Relaxed structures: P4/mbm Mo3B2(110) on Cmc21 Si2N2O(010)

3 cells of Mo3B2(110) on 2 of Si2N2O(010), with [1-10] along [100]; the film is strained by +4.4% and +2.9% in the plane and −2.4% along its normal. The learned potential PET-MAD placed the film on the substrate, for up to three pairs of terminations. DFT then relaxed up to 6 Å on each side of the interface, with the rest of the substrate held and the rest of the film rigid, and the same atoms of each slab alone.

The interface (36 B, 54 Mo, 56 N, 28 O and 56 Si atoms), relaxed in r2SCAN+rVV10:
230
Lattice="0 8.8743 0 -9.6977 0 0 0 0 43.2" pbc="T T F"
N -6.551 2.575 6.54
N -1.703 2.575 6.54
O -9.278 4.437 6.524
O -4.429 4.437 6.524
N -6.549 6.303 6.535
N -1.7 6.303 6.535
Si -5.048 2.983 6.896
Si -0.199 2.983 6.896
Si -5.047 5.891 6.895
Si -0.198 5.891 6.895
O -7.172 0.001 7.432
O -2.323 0.001 7.432
Si -7.257 1.605 7.703
Si -2.408 1.605 7.703
Si -7.256 7.27 7.702
Si -2.407 7.27 7.702
N -8.926 2.058 7.92
N -4.077 2.058 7.92
N -8.926 6.817 7.918
N -4.077 6.817 7.918
N -6.528 1.896 9.287
N -1.68 1.896 9.287
N -6.528 6.978 9.287
N -1.679 6.978 9.287
Si -4.851 1.571 9.415
Si -0.002 1.571 9.415
Si -4.85 7.303 9.412
Si -0.001 7.303 9.412
O -9.392 0 9.657
O -4.543 0 9.657
O -7.032 4.436 10.157
O -2.184 4.436 10.157
Si -7.271 2.857 10.5
Si -2.422 2.857 10.5
Si -7.271 6.016 10.501
Si -2.422 6.016 10.501
N -8.947 2.496 10.657
N -4.098 2.496 10.657
N -8.947 6.38 10.657
N -4.098 6.38 10.657
N -6.524 2.507 12.018
N -1.675 2.507 12.018
N -6.524 6.367 12.018
N -1.675 6.367 12.018
Si -4.85 2.869 12.165
Si -0.001 2.869 12.165
Si -4.85 6.005 12.165
Si -0.001 6.005 12.165
O -9.443 4.437 12.506
O -4.594 4.437 12.506
O -7.019 0 12.91
O -2.17 0 12.91
Si -7.274 1.568 13.25
Si -2.425 1.568 13.25
Si -7.274 7.306 13.25
Si -2.425 7.306 13.25
N -8.948 1.93 13.398
N -4.1 1.93 13.398
N -8.948 6.944 13.398
N -4.1 6.944 13.398
N -6.524 1.93 14.763
N -1.675 1.93 14.763
N -6.524 6.944 14.763
N -1.675 6.944 14.763
Si -4.85 1.568 14.91
Si -0.001 1.568 14.91
Si -4.85 7.306 14.91
Si -0.001 7.306 14.91
O -9.443 0 15.251
O -4.594 0 15.251
O -7.019 4.437 15.654
O -2.17 4.437 15.654
Si -7.274 2.869 15.995
Si -2.425 2.869 15.995
Si -7.274 6.005 15.995
Si -2.425 6.005 15.995
N -8.948 2.507 16.142
N -4.1 2.507 16.142
N -8.948 6.367 16.142
N -4.1 6.367 16.142
N -6.524 2.507 17.507
N -1.675 2.507 17.507
N -6.524 6.367 17.507
N -1.675 6.367 17.507
Si -4.85 2.869 17.655
Si -0.001 2.869 17.655
Si -4.85 6.005 17.655
Si -0.001 6.005 17.655
O -9.443 4.437 17.995
O -4.594 4.437 17.995
O -7.019 0 18.399
O -2.17 0 18.399
Si -7.274 1.568 18.739
Si -2.425 1.568 18.739
Si -7.274 7.306 18.739
Si -2.425 7.306 18.739
N -8.948 1.93 18.887
N -4.1 1.93 18.887
N -8.948 6.944 18.887
N -4.1 6.944 18.887
N -6.514 1.938 20.249
N -6.514 6.948 20.239
N -1.683 1.92 20.261
N -1.678 6.935 20.259
Si -4.846 1.573 20.411
Si -0.004 1.559 20.392
Si -4.846 7.315 20.397
Si -0.005 7.311 20.391
O -4.585 0.005 20.746
O -9.454 8.873 20.723
O -2.192 4.412 21.106
O -6.999 4.45 21.155
Si -7.25 2.882 21.481
Si -2.44 2.854 21.499
Si -7.261 6.024 21.478
Si -2.424 5.973 21.478
N -8.923 2.498 21.606
N -8.942 6.374 21.606
N -4.092 6.362 21.628
N -4.12 2.511 21.676
N -6.539 2.501 23.027
N -1.646 2.546 22.999
N -1.662 6.25 23.018
N -6.515 6.43 22.975
Si -0.001 2.898 23.077
Si -9.675 5.991 23.109
Si -4.857 6.067 23.136
Si -4.858 2.851 23.214
O -7.576 8.872 23.239
O -9.281 4.431 23.402
O -2.283 8.835 23.397
O -4.691 4.462 23.564
Si -7.408 1.399 24.072
Si -7.348 7.48 24.127
Si -2.223 1.407 24.205
Si -2.357 7.376 24.171
N -9.098 1.968 24.399
N -3.887 2.029 24.421
N -8.96 6.823 24.412
N -4.035 6.834 24.433
B -0.172 1.126 25.371
B -3.907 1.123 25.582
B -6.613 1.061 25.781
Mo -5.019 5.485 25.945
Mo -8.348 5.461 25.989
Mo -1.829 5.347 26.106
Mo -0.174 7.712 26.246
Mo -3.534 3.262 26.416
Mo -0.135 3.26 26.383
Mo -3.6 7.741 26.383
Mo -6.71 3.253 26.512
Mo -6.69 7.704 26.514
Mo -1.862 1.068 26.931
Mo -8.357 0.947 27.249
Mo -5.137 0.965 27.324
B -3.494 5.436 27.596
B -0.206 5.422 27.603
B -6.697 5.466 27.553
Mo -1.859 6.958 28.436
B -3.446 2.042 28.527
B -0.276 2.026 28.508
Mo -8.345 3.84 28.519
Mo -5.09 3.88 28.509
Mo -1.863 3.891 28.545
Mo -8.353 6.976 28.483
Mo -5.071 6.962 28.533
B -3.426 8.844 28.544
B -0.301 8.829 28.496
B -6.739 2.044 28.613
B -6.748 8.839 28.659
B -3.47 5.439 29.449
B -6.715 5.449 29.458
B -0.252 5.439 29.452
Mo -1.86 0.994 29.914
Mo -8.369 0.996 30.001
Mo -5.069 1 30.04
Mo -6.714 3.241 30.618
Mo -3.469 3.221 30.613
Mo -0.258 3.224 30.614
Mo -6.723 7.633 30.621
Mo -0.266 7.645 30.602
Mo -3.456 7.652 30.611
Mo -8.328 5.436 31.254
Mo -5.096 5.436 31.254
Mo -1.863 5.436 31.254
B -6.712 0.999 31.751
B -3.479 0.999 31.751
B -0.247 0.999 31.751
Mo -8.329 2.51 32.645
Mo -5.096 2.51 32.645
Mo -1.863 2.51 32.645
Mo -8.328 8.366 32.644
Mo -5.096 8.366 32.644
Mo -1.863 8.366 32.644
B -6.712 4.447 32.684
B -3.479 4.447 32.684
B -0.247 4.447 32.684
B -6.712 6.427 32.685
B -3.479 6.427 32.685
B -0.247 6.427 32.685
B -6.711 0.999 33.61
B -3.479 0.999 33.61
B -0.246 0.999 33.61
Mo -8.328 5.438 34.112
Mo -5.096 5.438 34.112
Mo -1.863 5.438 34.112
Mo -6.714 3.257 34.779
Mo -3.482 3.257 34.779
Mo -0.249 3.257 34.779
Mo -6.714 7.618 34.78
Mo -3.482 7.618 34.78
Mo -0.249 7.618 34.78
Mo -8.329 1 35.419
Mo -5.097 1 35.419
Mo -1.864 1 35.419
B -6.714 5.435 36.005
B -3.481 5.435 36.005
B -0.249 5.435 36.005
Mo -8.328 3.749 36.646
Mo -5.095 3.749 36.646
Mo -1.863 3.749 36.646
Mo -8.326 7.121 36.648
Mo -5.094 7.121 36.648
Mo -1.861 7.121 36.648
B -6.714 0.032 36.717
B -3.481 0.032 36.717
B -0.248 0.032 36.717
B -6.713 1.969 36.721
B -3.48 1.969 36.721
B -0.248 1.969 36.721

The strained slab of P4/mbm Mo3B2(110) alone (36 B and 54 Mo atoms), relaxed in r2SCAN+rVV10:
90
Lattice="0 8.8743 0 -9.6977 0 0 0 0 24" pbc="T T F"
B -6.678 1.021 6.473
B -3.446 1.021 6.474
B -0.213 1.021 6.473
Mo -8.294 5.457 6.869
Mo -5.062 5.457 6.869
Mo -1.829 5.457 6.869
Mo -6.678 3.179 7.159
Mo -3.446 3.179 7.159
Mo -0.213 3.179 7.159
Mo -6.678 7.739 7.16
Mo -3.445 7.739 7.16
Mo -0.213 7.739 7.16
Mo -8.295 1.023 7.949
Mo -5.062 1.023 7.949
Mo -1.829 1.023 7.949
B -6.678 5.46 8.389
B -3.445 5.46 8.389
B -0.213 5.46 8.389
B -6.678 2.092 9.325
B -3.445 2.092 9.325
B -0.213 2.092 9.325
Mo -8.294 3.921 9.295
Mo -5.061 3.921 9.295
Mo -1.829 3.921 9.295
Mo -8.294 7.001 9.293
Mo -5.062 7.001 9.293
Mo -1.829 7.001 9.293
B -6.678 8.828 9.325
B -3.446 8.828 9.325
B -0.213 8.828 9.325
B -6.678 5.46 10.225
B -3.445 5.46 10.225
B -0.213 5.46 10.225
Mo -8.294 1.023 10.737
Mo -5.062 1.023 10.737
Mo -1.829 1.023 10.737
Mo -6.678 3.25 11.392
Mo -3.446 3.25 11.392
Mo -0.213 3.25 11.392
Mo -6.678 7.67 11.392
Mo -3.446 7.67 11.392
Mo -0.213 7.67 11.392
Mo -8.294 5.46 12.027
Mo -5.062 5.46 12.027
Mo -1.829 5.46 12.027
B -6.678 1.022 12.524
B -3.445 1.022 12.524
B -0.213 1.022 12.524
Mo -8.294 2.533 13.418
Mo -5.062 2.533 13.418
Mo -1.829 2.533 13.418
Mo -8.294 8.389 13.416
Mo -5.061 8.389 13.416
Mo -1.829 8.389 13.416
B -6.678 4.471 13.457
B -3.445 4.471 13.457
B -0.213 4.471 13.457
B -6.678 6.451 13.458
B -3.445 6.451 13.458
B -0.213 6.451 13.458
B -6.677 1.023 14.383
B -3.445 1.023 14.383
B -0.212 1.023 14.383
Mo -8.294 5.461 14.885
Mo -5.062 5.461 14.885
Mo -1.829 5.461 14.885
Mo -6.68 3.28 15.551
Mo -3.448 3.28 15.551
Mo -0.215 3.28 15.551
Mo -6.68 7.641 15.552
Mo -3.448 7.641 15.552
Mo -0.215 7.641 15.552
Mo -8.295 1.023 16.191
Mo -5.063 1.023 16.191
Mo -1.83 1.023 16.191
B -6.68 5.459 16.778
B -3.447 5.459 16.778
B -0.215 5.459 16.778
Mo -8.294 3.772 17.419
Mo -5.061 3.772 17.419
Mo -1.829 3.772 17.419
Mo -8.292 7.144 17.421
Mo -5.06 7.144 17.421
Mo -1.827 7.144 17.421
B -6.68 0.055 17.49
B -3.447 0.055 17.49
B -0.214 0.055 17.49
B -6.679 1.992 17.493
B -3.446 1.992 17.493
B -0.214 1.992 17.493

The interface (36 B, 54 Mo, 56 N, 28 O and 56 Si atoms), relaxed in r2SCAN+rVV10:
230
Lattice="0 8.8743 0 -9.6977 0 0 0 0 44.8" pbc="T T F"
O -6.757 0.002 6.9
O -1.908 0.002 6.9
N -8.96 1.727 7.443
N -4.111 1.727 7.443
N -8.959 7.149 7.444
N -4.11 7.149 7.444
Si -7.415 1.341 7.574
Si -2.566 1.341 7.574
Si -7.413 7.535 7.57
Si -2.564 7.535 7.57
N -6.498 1.956 8.817
N -1.649 1.956 8.817
N -6.497 6.92 8.816
N -1.649 6.92 8.816
Si -9.667 1.547 8.951
Si -4.818 1.547 8.951
Si -9.666 7.331 8.952
Si -4.817 7.331 8.952
O -9.58 0.002 9.511
O -4.731 0.002 9.511
O -6.981 4.438 9.704
O -2.132 4.438 9.704
Si -7.281 2.892 10.057
Si -2.432 2.892 10.057
Si -7.281 5.984 10.058
Si -2.433 5.984 10.058
N -8.947 2.534 10.185
N -4.098 2.534 10.185
N -8.948 6.344 10.185
N -4.099 6.344 10.185
N -6.524 2.513 11.555
N -1.675 2.513 11.555
N -6.523 6.363 11.554
N -1.674 6.363 11.554
Si -4.849 2.872 11.699
Si 0 2.872 11.699
Si -4.849 6.002 11.7
Si 0 6.002 11.7
O -9.451 4.437 12.056
O -4.603 4.437 12.056
O -7.019 0 12.44
O -2.17 0 12.44
Si -7.274 1.568 12.781
Si -2.425 1.568 12.781
Si -7.274 7.306 12.781
Si -2.425 7.306 12.781
N -8.948 1.93 12.928
N -4.1 1.93 12.928
N -8.948 6.944 12.928
N -4.1 6.944 12.928
N -6.524 1.93 14.293
N -1.675 1.93 14.293
N -6.524 6.944 14.293
N -1.675 6.944 14.293
Si -4.85 1.568 14.441
Si -0.001 1.568 14.441
Si -4.85 7.306 14.441
Si -0.001 7.306 14.441
O -9.443 0 14.781
O -4.594 0 14.781
O -7.019 4.437 15.185
O -2.17 4.437 15.185
Si -7.274 2.869 15.525
Si -2.425 2.869 15.525
Si -7.274 6.005 15.525
Si -2.425 6.005 15.525
N -8.948 2.507 15.673
N -4.1 2.507 15.673
N -8.948 6.367 15.673
N -4.1 6.367 15.673
N -6.524 2.507 17.038
N -1.675 2.507 17.038
N -6.524 6.367 17.038
N -1.675 6.367 17.038
Si -4.85 2.869 17.185
Si -0.001 2.869 17.185
Si -4.85 6.005 17.185
Si -0.001 6.005 17.185
O -9.443 4.437 17.526
O -4.594 4.437 17.526
O -7.019 0 17.93
O -2.17 0 17.93
Si -7.274 1.568 18.27
Si -2.425 1.568 18.27
Si -7.274 7.306 18.27
Si -2.425 7.306 18.27
N -8.948 1.93 18.418
N -4.1 1.93 18.418
N -8.948 6.944 18.418
N -4.1 6.944 18.418
N -6.524 1.93 19.782
N -1.675 1.93 19.782
N -6.524 6.944 19.782
N -1.675 6.944 19.782
Si -4.85 1.568 19.93
Si -0.001 1.568 19.93
Si -4.85 7.306 19.93
Si -0.001 7.306 19.93
O -9.447 0.001 20.264
O -4.59 0.002 20.282
O -7.015 4.441 20.712
O -2.151 4.438 20.674
Si -7.28 2.865 21.038
Si -2.431 2.876 20.999
Si -7.269 6.017 21.034
Si -2.41 6.004 21.013
N -4.117 2.548 21.127
N -4.089 6.359 21.146
N -8.95 2.501 21.166
N -8.934 6.402 21.197
N -1.675 2.472 22.495
N -6.511 6.399 22.546
N -1.639 6.38 22.508
N -6.555 2.523 22.584
Si -4.884 2.905 22.624
Si -0.012 2.873 22.668
Si -9.672 6.013 22.722
Si -4.842 6.013 22.654
O -9.456 4.433 23.002
O -4.603 4.45 22.997
O -7.142 0.023 23.398
O -2.166 8.844 23.522
Si -2.46 1.563 23.722
N -4.129 1.939 23.791
Si -2.373 7.244 23.779
Si -7.283 7.323 23.784
Si -7.288 1.58 23.864
N -8.961 1.987 23.947
N -4.056 6.908 23.872
N -8.914 6.861 24.039
N -1.789 2.097 25.197
N -1.606 6.639 25.239
Si -4.801 1.585 25.305
N -6.442 7.074 25.279
Si -0.141 1.64 25.388
N -6.517 1.709 25.43
Si -4.745 7.332 25.374
O -4.244 0.058 25.516
Si -9.663 7.183 25.623
O -0.217 8.851 25.588
B -2.307 6.251 26.428
B -7.017 7.151 26.629
B -3.82 6.813 26.962
Mo -2.184 2.579 27.102
Mo -8.63 2.742 27.325
Mo -5.537 2.768 27.274
Mo -7.02 0.45 27.622
Mo -0.6 4.841 27.646
Mo -3.873 0.345 27.678
Mo -0.487 0.471 27.734
Mo -3.796 4.74 27.695
Mo -7.092 4.951 27.676
Mo -8.663 7.046 28.123
Mo -5.449 7.088 28.44
Mo -2.233 7.112 28.5
B -3.816 2.594 28.801
B -0.621 2.651 28.829
B -7.056 2.649 28.924
Mo -8.654 1.084 29.735
Mo -5.451 1.114 29.704
Mo -2.213 1.062 29.717
Mo -8.697 4.221 29.75
Mo -2.213 4.171 29.75
B -0.575 6.09 29.727
B -7.102 8.114 29.746
Mo -5.44 4.232 29.778
B -7.08 6.079 29.763
B -3.812 6.063 29.806
B -3.852 8.136 29.824
B -0.556 8.105 29.751
B -3.828 2.638 30.68
B -7.054 2.663 30.721
B -0.599 2.66 30.707
Mo -8.671 7.109 31.164
Mo -5.463 7.098 31.21
Mo -2.178 7.091 31.241
Mo -7.055 0.442 31.848
Mo -0.588 0.447 31.841
Mo -7.072 4.869 31.846
Mo -3.814 4.868 31.848
Mo -0.592 4.864 31.843
Mo -3.831 0.451 31.856
Mo -8.674 2.653 32.483
Mo -5.441 2.653 32.483
Mo -2.209 2.653 32.483
B -7.057 7.09 32.98
B -3.825 7.09 32.98
B -0.592 7.09 32.98
B -7.057 1.664 33.913
B -3.825 1.664 33.913
B -0.592 1.664 33.913
B -7.057 3.644 33.914
B -3.825 3.644 33.914
B -0.592 3.644 33.914
Mo -8.674 5.583 33.872
Mo -5.441 5.583 33.872
Mo -2.208 5.583 33.872
Mo -8.674 8.601 33.873
Mo -5.441 8.601 33.873
Mo -2.209 8.601 33.873
B -7.057 7.091 34.839
B -3.824 7.091 34.839
B -0.592 7.091 34.839
Mo -8.674 2.655 35.341
Mo -5.441 2.655 35.341
Mo -2.209 2.655 35.341
Mo -7.06 0.474 36.007
Mo -3.827 0.474 36.007
Mo -0.595 0.474 36.007
Mo -7.06 4.835 36.008
Mo -3.827 4.835 36.008
Mo -0.595 4.835 36.008
Mo -8.675 7.091 36.647
Mo -5.442 7.091 36.647
Mo -2.21 7.091 36.647
B -7.059 2.652 37.234
B -3.827 2.652 37.234
B -0.594 2.652 37.234
Mo -8.674 0.966 37.875
Mo -5.441 0.966 37.875
Mo -2.208 0.966 37.875
Mo -8.672 4.338 37.877
Mo -5.439 4.338 37.877
Mo -2.207 4.338 37.877
B -7.059 6.123 37.946
B -3.827 6.123 37.946
B -0.594 6.123 37.946
B -7.058 8.06 37.949
B -3.826 8.06 37.949
B -0.593 8.06 37.949

The interface (36 B, 54 Mo, 56 N, 28 O and 56 Si atoms), relaxed in r2SCAN+rVV10:
230
Lattice="0 8.8743 0 -9.6977 0 0 0 0 44.8" pbc="T T F"
N -6.551 2.575 7.01
N -1.703 2.575 7.01
O -9.278 4.437 6.994
O -4.429 4.437 6.994
N -6.549 6.303 7.005
N -1.7 6.303 7.005
Si -5.048 2.983 7.366
Si -0.199 2.983 7.366
Si -5.047 5.891 7.365
Si -0.198 5.891 7.365
O -7.172 0.001 7.902
O -2.323 0.001 7.902
Si -7.257 1.605 8.173
Si -2.408 1.605 8.173
Si -7.256 7.27 8.171
Si -2.407 7.27 8.171
N -8.926 2.058 8.39
N -4.077 2.058 8.39
N -8.926 6.817 8.388
N -4.077 6.817 8.388
N -6.528 1.896 9.757
N -1.68 1.896 9.757
N -6.528 6.978 9.757
N -1.679 6.978 9.757
Si -4.851 1.571 9.885
Si -0.002 1.571 9.885
Si -4.85 7.303 9.883
Si -0.001 7.303 9.883
O -9.392 0 10.127
O -4.543 0 10.127
O -7.032 4.436 10.627
O -2.184 4.436 10.627
Si -7.271 2.857 10.97
Si -2.422 2.857 10.97
Si -7.271 6.016 10.971
Si -2.422 6.016 10.971
N -8.947 2.496 11.127
N -4.098 2.496 11.127
N -8.947 6.38 11.127
N -4.098 6.38 11.127
N -6.524 2.507 12.488
N -1.675 2.507 12.488
N -6.524 6.367 12.488
N -1.675 6.367 12.488
Si -4.85 2.869 12.636
Si -0.001 2.869 12.636
Si -4.85 6.005 12.636
Si -0.001 6.005 12.636
O -9.443 4.437 12.976
O -4.594 4.437 12.976
O -7.019 0 13.38
O -2.17 0 13.38
Si -7.274 1.568 13.72
Si -2.425 1.568 13.72
Si -7.274 7.306 13.72
Si -2.425 7.306 13.72
N -8.948 1.93 13.868
N -4.1 1.93 13.868
N -8.948 6.944 13.868
N -4.1 6.944 13.868
N -6.524 1.93 15.233
N -1.675 1.93 15.233
N -6.524 6.944 15.233
N -1.675 6.944 15.233
Si -4.85 1.568 15.38
Si -0.001 1.568 15.38
Si -4.85 7.306 15.38
Si -0.001 7.306 15.38
O -9.443 0 15.721
O -4.594 0 15.721
O -7.019 4.437 16.124
O -2.17 4.437 16.124
Si -7.274 2.869 16.465
Si -2.425 2.869 16.465
Si -7.274 6.005 16.465
Si -2.425 6.005 16.465
N -8.948 2.507 16.612
N -4.1 2.507 16.612
N -8.948 6.367 16.612
N -4.1 6.367 16.612
N -6.524 2.507 17.977
N -1.675 2.507 17.977
N -6.524 6.367 17.977
N -1.675 6.367 17.977
Si -4.85 2.869 18.125
Si -0.001 2.869 18.125
Si -4.85 6.005 18.125
Si -0.001 6.005 18.125
O -9.443 4.437 18.465
O -4.594 4.437 18.465
O -7.019 0 18.869
O -2.17 0 18.869
Si -7.274 1.568 19.209
Si -2.425 1.568 19.209
Si -7.274 7.306 19.209
Si -2.425 7.306 19.209
N -8.948 1.93 19.357
N -4.1 1.93 19.357
N -8.948 6.944 19.357
N -4.1 6.944 19.357
N -6.521 1.934 20.722
N -1.673 1.934 20.712
N -6.521 6.94 20.723
N -1.673 6.94 20.713
Si -4.85 1.569 20.879
Si 0.001 1.566 20.866
Si -4.85 7.308 20.878
Si 0 7.309 20.866
O -9.449 0 21.21
O -4.615 0.001 21.196
O -7.01 4.438 21.633
O -2.193 4.439 21.595
Si -2.437 2.87 21.935
Si -2.438 6.006 21.936
Si -7.264 2.87 21.957
Si -7.265 6.005 21.958
N -8.937 2.499 22.094
N -4.1 2.489 22.136
N -8.939 6.375 22.092
N -4.101 6.388 22.136
N -1.697 2.488 23.441
N -1.693 6.388 23.44
O -2.743 0 23.498
N -6.474 2.509 23.471
N -6.469 6.367 23.469
Si -0.044 2.87 23.582
Si -0.041 6 23.582
Si -4.798 2.86 23.685
Si -4.795 6.015 23.686
O -9.493 4.435 23.864
O -4.509 4.437 23.985
O -7.215 -0.001 24.377
Si -2.442 1.309 24.475
Si -2.438 7.567 24.475
Si -7.289 1.658 24.716
Si -7.283 7.215 24.717
N -8.972 1.998 24.813
N -8.963 6.866 24.813
N -4.06 1.943 25.027
N -4.059 6.935 25.027
Mo -4.193 0.005 26.409
Mo -1.006 0.012 26.383
Mo -7.258 0.003 26.62
Mo -5.617 2.247 26.791
Mo -8.979 2.264 26.814
Mo -8.979 6.625 26.812
Mo -5.614 6.637 26.791
Mo -2.632 2.283 26.859
Mo -2.63 6.603 26.859
Mo -7.323 4.442 27.64
Mo -0.909 4.442 27.627
Mo -4.126 4.443 27.694
B -8.992 0.006 27.999
B -2.546 0.006 27.988
B -5.672 0.005 28.086
Mo -7.365 1.535 28.945
Mo -0.881 1.542 28.909
B -8.973 3.427 28.941
B -5.756 3.383 28.931
B -8.973 5.461 28.939
B -5.756 5.503 28.931
Mo -7.365 7.349 28.945
Mo -0.881 7.346 28.907
Mo -4.111 1.524 28.964
B -2.478 3.41 28.953
B -2.478 5.477 28.953
Mo -4.11 7.363 28.965
B -8.985 0.006 29.883
B -5.729 0.006 29.921
B -2.501 0.006 29.876
Mo -7.358 4.443 30.387
Mo -4.128 4.443 30.397
Mo -0.88 4.444 30.39
Mo -8.97 2.238 31.019
Mo -5.738 2.244 31.026
Mo -2.505 2.229 31.019
Mo -8.97 6.648 31.019
Mo -5.738 6.642 31.027
Mo -2.505 6.658 31.019
Mo -7.354 0.006 31.653
Mo -4.121 0.006 31.653
Mo -0.889 0.006 31.653
B -8.97 4.443 32.15
B -5.737 4.443 32.15
B -2.505 4.443 32.15
B -8.97 1.012 33.083
B -5.737 1.012 33.083
B -2.505 1.012 33.083
Mo -7.355 2.927 33.084
Mo -4.122 2.927 33.084
Mo -0.889 2.927 33.084
Mo -7.355 5.958 33.084
Mo -4.122 5.958 33.084
Mo -0.89 5.958 33.084
B -8.97 7.875 33.083
B -5.737 7.875 33.083
B -2.505 7.875 33.083
B -8.97 4.442 33.999
B -5.738 4.442 33.999
B -2.505 4.442 33.999
Mo -7.355 0.006 34.511
Mo -4.122 0.006 34.511
Mo -0.889 0.006 34.511
Mo -8.973 2.226 35.177
Mo -5.74 2.226 35.177
Mo -2.507 2.226 35.177
Mo -8.973 6.658 35.177
Mo -5.74 6.658 35.177
Mo -2.507 6.658 35.177
Mo -7.355 4.44 35.815
Mo -4.123 4.44 35.815
Mo -0.89 4.44 35.815
B -8.973 0.005 36.185
B -5.74 0.005 36.185
B -2.507 0.005 36.185
B -8.975 3.526 37.116
B -5.743 3.526 37.116
B -2.51 3.526 37.116
B -8.975 5.362 37.117
B -5.743 5.362 37.117
B -2.51 5.362 37.117
Mo -7.357 1.469 37.169
Mo -4.125 1.469 37.169
Mo -0.892 1.469 37.169
Mo -7.355 7.41 37.167
Mo -4.123 7.41 37.167
Mo -0.89 7.41 37.167
B -8.974 0.001 37.877
B -5.742 0.001 37.877
B -2.509 0.001 37.877

The strained slab of P4/mbm Mo3B2(110) alone (36 B and 54 Mo atoms), relaxed in r2SCAN+rVV10:
90
Lattice="0 8.8743 0 -9.6977 0 0 0 0 25.6" pbc="T T F"
Mo -7.163 8.873 7.093
Mo -3.931 8.873 7.093
Mo -0.698 8.873 7.093
Mo -8.779 2.129 7.493
Mo -5.546 2.13 7.493
Mo -2.313 2.13 7.493
Mo -8.78 6.744 7.493
Mo -5.547 6.744 7.493
Mo -2.315 6.744 7.493
Mo -7.163 4.438 8.212
Mo -3.93 4.437 8.212
Mo -0.698 4.438 8.212
B -8.779 0 8.68
B -5.547 0 8.68
B -2.314 0 8.68
Mo -7.163 1.571 9.547
Mo -3.93 1.571 9.547
Mo -0.698 1.571 9.548
B -8.779 3.444 9.525
B -5.547 3.443 9.525
B -2.314 3.443 9.525
B -8.779 5.43 9.526
B -5.547 5.43 9.526
B -2.314 5.43 9.526
Mo -7.163 7.304 9.548
Mo -3.93 7.304 9.548
Mo -0.698 7.304 9.548
B -8.779 0 10.513
B -5.546 -0.001 10.512
B -2.314 -0.001 10.512
Mo -7.163 4.437 11.005
Mo -3.93 4.437 11.005
Mo -0.697 4.437 11.005
Mo -8.778 2.222 11.634
Mo -5.546 2.222 11.634
Mo -2.313 2.222 11.634
Mo -8.779 6.651 11.634
Mo -5.547 6.651 11.635
Mo -2.314 6.651 11.635
Mo -7.163 0 12.27
Mo -3.93 0 12.27
Mo -0.698 0 12.27
B -8.779 4.436 12.768
B -5.546 4.436 12.768
B -2.313 4.436 12.768
B -8.779 1.006 13.701
B -5.546 1.006 13.701
B -2.314 1.006 13.701
Mo -7.163 2.92 13.701
Mo -3.931 2.92 13.701
Mo -0.698 2.92 13.701
Mo -7.163 5.952 13.701
Mo -3.931 5.952 13.701
Mo -0.698 5.952 13.701
B -8.778 7.868 13.7
B -5.546 7.868 13.7
B -2.313 7.868 13.7
B -8.779 4.436 14.616
B -5.547 4.436 14.616
B -2.314 4.436 14.616
Mo -7.163 -0.001 15.129
Mo -3.931 -0.001 15.129
Mo -0.698 -0.001 15.129
Mo -8.781 2.22 15.794
Mo -5.549 2.22 15.794
Mo -2.316 2.22 15.794
Mo -8.781 6.651 15.794
Mo -5.549 6.651 15.794
Mo -2.316 6.651 15.794
Mo -7.164 4.434 16.432
Mo -3.932 4.434 16.432
Mo -0.699 4.434 16.432
B -8.781 8.873 16.802
B -5.549 8.873 16.802
B -2.316 8.873 16.802
B -8.784 3.519 17.733
B -5.551 3.519 17.733
B -2.319 3.519 17.733
B -8.784 5.355 17.735
B -5.551 5.355 17.735
B -2.319 5.355 17.735
Mo -7.166 1.462 17.787
Mo -3.934 1.462 17.787
Mo -0.701 1.462 17.787
Mo -7.164 7.403 17.785
Mo -3.931 7.403 17.785
Mo -0.699 7.403 17.785
B -8.783 8.869 18.494
B -5.55 8.869 18.494
B -2.318 8.869 18.494
